Relaxed structures: R-3m PdCoO2(01-12) on I4/mcm Hf2Ge(211)

5 cells of PdCoO2(01-12) on 2 of Hf2Ge(211), with [4-1-3-1] along [01-1]; the film is strained by +4.4% and −1.8% in the plane and −0.9% along its normal. The learned potential PET-MAD placed the film on the substrate, for up to three pairs of terminations. DFT then relaxed up to 6 Å on each side of the interface, with the rest of the substrate held and the rest of the film rigid, and the same atoms of each slab alone.

The interface (25 Co, 20 Ge, 40 Hf, 50 O and 25 Pd atoms), relaxed in r2SCAN+rVV10:
160
Lattice="-1.4598 8.2919 0 -10.683 0 0 0 0 38.4" pbc="T T F"
Ge -6.037 1.463 7.584
Ge -0.696 1.463 7.584
Hf -8.828 5.146 8.079
Hf -3.487 5.146 8.079
Hf -11.607 7.273 8.341
Hf -6.266 7.273 8.341
Hf -8.806 1.94 8.449
Hf -3.464 1.94 8.449
Hf -6.259 3.979 8.77
Hf -0.918 3.979 8.77
Ge -8.896 7.856 8.805
Ge -3.554 7.856 8.805
Ge -10.21 5.925 10.297
Ge -4.869 5.925 10.297
Hf -6.027 1.394 10.504
Hf -0.685 1.394 10.504
Hf -8.824 3.535 10.83
Hf -3.482 3.535 10.83
Hf -7.547 6.423 10.966
Hf -2.205 6.423 10.966
Hf -8.848 0.246 11.265
Hf -3.507 0.246 11.265
Ge -6.154 4.028 11.567
Ge -0.813 4.028 11.567
Ge -7.448 2.13 12.834
Ge -2.107 2.13 12.834
Hf -10.081 5.916 13.077
Hf -4.739 5.916 13.077
Hf -7.531 8.032 13.386
Hf -2.19 8.032 13.386
Hf -10.119 2.624 13.564
Hf -4.777 2.624 13.564
Hf -7.569 4.74 13.873
Hf -2.228 4.74 13.873
Ge -8.742 0.235 14.117
Ge -3.401 0.235 14.117
Ge -11.522 6.63 15.444
Ge -6.151 6.643 15.406
Hf -7.296 2.099 15.595
Hf -2.001 2.122 15.651
Hf -10.164 4.287 15.943
Hf -4.768 4.246 16.007
Hf -8.835 7.115 16.093
Hf -3.498 7.121 16.19
Hf -10.163 0.915 16.372
Hf -4.803 0.953 16.435
Ge -7.453 4.741 16.56
Ge -2.101 4.74 16.742
Ge -8.743 2.853 17.738
Ge -3.407 2.781 17.953
Hf -6.116 6.535 18.249
Hf -11.569 6.749 18.406
Hf -7.452 0.391 18.581
Hf -2.062 0.429 18.651
Hf -6.146 3.359 18.687
Hf -8.927 5.371 18.822
Ge -10.063 1.252 18.968
Hf -0.845 3.552 19.024
Ge -4.89 0.729 19.131
Hf -3.53 5.357 19.066
O -7.093 5.336 19.75
O -9.653 6.995 19.832
Pd -8.569 3.025 20.196
O -1.475 8.06 20.268
O -2.404 1.481 20.411
O -4.994 3.345 20.361
Co -7.832 6.912 20.692
Co -3.074 3.25 20.801
Co -5.507 5.108 20.785
Co -8.914 0.136 20.88
Co -0.61 1.575 20.948
Pd -10.695 5.197 20.987
Pd -6.082 1.796 21.066
Pd -2.51 6.614 21.066
Pd -4.975 8.262 21.063
O -1.195 3.376 21.202
O -3.67 5.004 21.377
O -7.118 0.163 21.504
O -6.138 6.742 21.489
O -9.551 1.713 21.602
O -3.371 2.866 22.712
O -5.847 4.543 22.719
O -8.271 6.208 22.689
O -0.987 1.213 22.806
O -10.673 7.829 22.789
Co -4.005 4.587 23.25
Co -9.829 1.276 23.335
Pd -4.454 1.314 23.31
Pd -6.928 2.995 23.307
Co -1.557 2.953 23.263
Pd -9.307 4.632 23.283
Co -6.446 6.266 23.267
Co -8.852 7.931 23.286
Pd -3.512 7.925 23.334
Pd -11.727 6.263 23.352
O -7.992 1.383 23.822
O -10.403 3.037 23.807
O -2.16 4.682 23.794
O -4.597 6.329 23.798
O -7.015 8.012 23.807
O -10.104 0.878 25.137
O -1.847 2.545 25.068
O -4.276 4.197 25.075
O -6.708 5.854 25.09
O -9.129 7.509 25.097
Co -8.267 0.961 25.618
Pd -2.924 0.958 25.616
Co -10.695 2.62 25.618
Pd -5.353 2.617 25.616
Pd -7.781 4.275 25.616
Co -2.441 4.278 25.618
Pd -10.21 5.933 25.616
Co -4.869 5.936 25.618
Co -7.298 7.595 25.618
Pd -1.955 7.592 25.616
O -6.432 1.038 26.134
O -8.861 2.696 26.134
O -11.289 4.354 26.134
O -3.035 6.013 26.134
O -5.463 7.671 26.134
O -8.547 0.55 27.429
O -10.976 2.208 27.429
O -2.721 3.867 27.429
O -5.15 5.525 27.429
O -7.578 7.184 27.429
Pd -1.374 0.625 27.928
Pd -3.802 2.283 27.928
Pd -6.231 3.942 27.928
Pd -8.659 5.6 27.928
Pd -11.088 7.258 27.928
Co -6.717 0.625 27.958
Co -9.146 2.283 27.958
Co -0.891 3.942 27.958
Co -3.32 5.6 27.958
Co -5.748 7.258 27.958
O -4.884 0.7 28.454
O -7.312 2.358 28.454
O -9.741 4.016 28.454
O -1.486 5.675 28.454
O -3.915 7.333 28.454
O -6.981 0.237 29.803
O -9.41 1.895 29.803
O -1.155 3.554 29.803
O -3.584 5.212 29.803
O -6.013 6.871 29.803
Pd -10.521 0.268 30.202
Co -5.104 0.38 30.25
Pd -2.267 1.927 30.202
Co -7.532 2.038 30.25
Pd -4.695 3.585 30.202
Co -9.961 3.697 30.25
Pd -7.124 5.243 30.202
Co -1.706 5.355 30.25
Pd -9.553 6.902 30.202
Co -4.135 7.013 30.25
O -3.319 0.387 30.779
O -5.748 2.045 30.779
O -8.176 3.704 30.779
O -10.605 5.362 30.779
O -2.35 7.02 30.779

The strained slab of R-3m PdCoO2(01-12) alone (25 Co, 50 O and 25 Pd atoms), relaxed in r2SCAN+rVV10:
100
Lattice="-1.4598 8.2919 0 -10.683 0 0 0 0 24" pbc="T T F"
O -2.52 1.536 6.84
O -4.948 3.194 6.84
O -7.377 4.853 6.84
O -9.805 6.511 6.84
O -1.551 8.17 6.84
Co -0.732 1.548 7.367
Pd -6.001 1.653 7.419
Co -3.16 3.206 7.367
Pd -8.43 3.311 7.419
Co -5.588 4.864 7.367
Pd -10.858 4.969 7.419
Co -8.017 6.523 7.367
Pd -2.604 6.628 7.419
Co -10.446 8.181 7.367
Pd -5.032 8.286 7.419
O -7.109 0.03 7.832
O -9.538 1.689 7.832
O -1.284 3.347 7.832
O -3.712 5.006 7.833
O -6.141 6.664 7.832
O -0.954 1.22 9.163
O -3.383 2.879 9.163
O -5.811 4.537 9.163
O -8.24 6.196 9.162
O -10.668 7.854 9.163
Co -9.802 1.3 9.659
Pd -4.46 1.301 9.687
Pd -6.889 2.96 9.687
Co -1.548 2.959 9.659
Pd -9.317 4.618 9.687
Co -3.976 4.617 9.659
Pd -11.746 6.276 9.687
Co -6.405 6.276 9.659
Co -8.834 7.934 9.659
Pd -3.491 7.935 9.687
O -7.968 1.379 10.188
O -10.397 3.038 10.188
O -2.142 4.696 10.188
O -4.571 6.354 10.187
O -6.999 8.013 10.188
O -10.083 0.888 11.483
O -1.829 2.547 11.483
O -4.257 4.205 11.483
O -6.686 5.864 11.483
O -9.114 7.522 11.483
Co -8.25 0.968 12.001
Pd -2.907 0.965 11.999
Co -10.678 2.626 12.001
Pd -5.336 2.623 11.999
Pd -7.764 4.281 11.999
Co -2.424 4.284 12.001
Pd -10.193 5.94 11.999
Co -4.852 5.943 12.001
Co -7.281 7.601 12.001
Pd -1.938 7.598 11.999
O -6.415 1.044 12.516
O -8.844 2.703 12.516
O -11.272 4.361 12.516
O -3.018 6.019 12.516
O -5.446 7.678 12.516
O -8.53 0.556 13.812
O -10.959 2.215 13.812
O -2.704 3.873 13.812
O -5.133 5.532 13.812
O -7.561 7.19 13.812
Co -6.7 0.631 14.341
Pd -1.357 0.631 14.311
Co -9.129 2.289 14.341
Pd -3.785 2.29 14.311
Pd -6.214 3.948 14.311
Co -0.874 3.948 14.341
Pd -8.642 5.606 14.311
Co -3.303 5.606 14.341
Pd -11.071 7.265 14.311
Co -5.731 7.265 14.341
O -4.867 0.706 14.836
O -7.295 2.364 14.836
O -9.724 4.023 14.836
O -1.469 5.681 14.836
O -3.898 7.34 14.836
O -6.964 0.243 16.186
O -9.393 1.902 16.186
O -1.139 3.56 16.186
O -3.567 5.219 16.186
O -5.996 6.877 16.186
Pd -10.504 0.275 16.585
Co -5.087 0.386 16.632
Pd -2.25 1.933 16.585
Co -7.515 2.045 16.632
Pd -4.678 3.591 16.585
Co -9.944 3.703 16.632
Pd -7.107 5.25 16.585
Co -1.69 5.361 16.632
Pd -9.536 6.908 16.585
Co -4.118 7.02 16.632
O -3.302 0.393 17.161
O -5.73 2.051 17.161
O -8.159 3.71 17.161
O -10.588 5.368 17.161
O -2.333 7.027 17.161
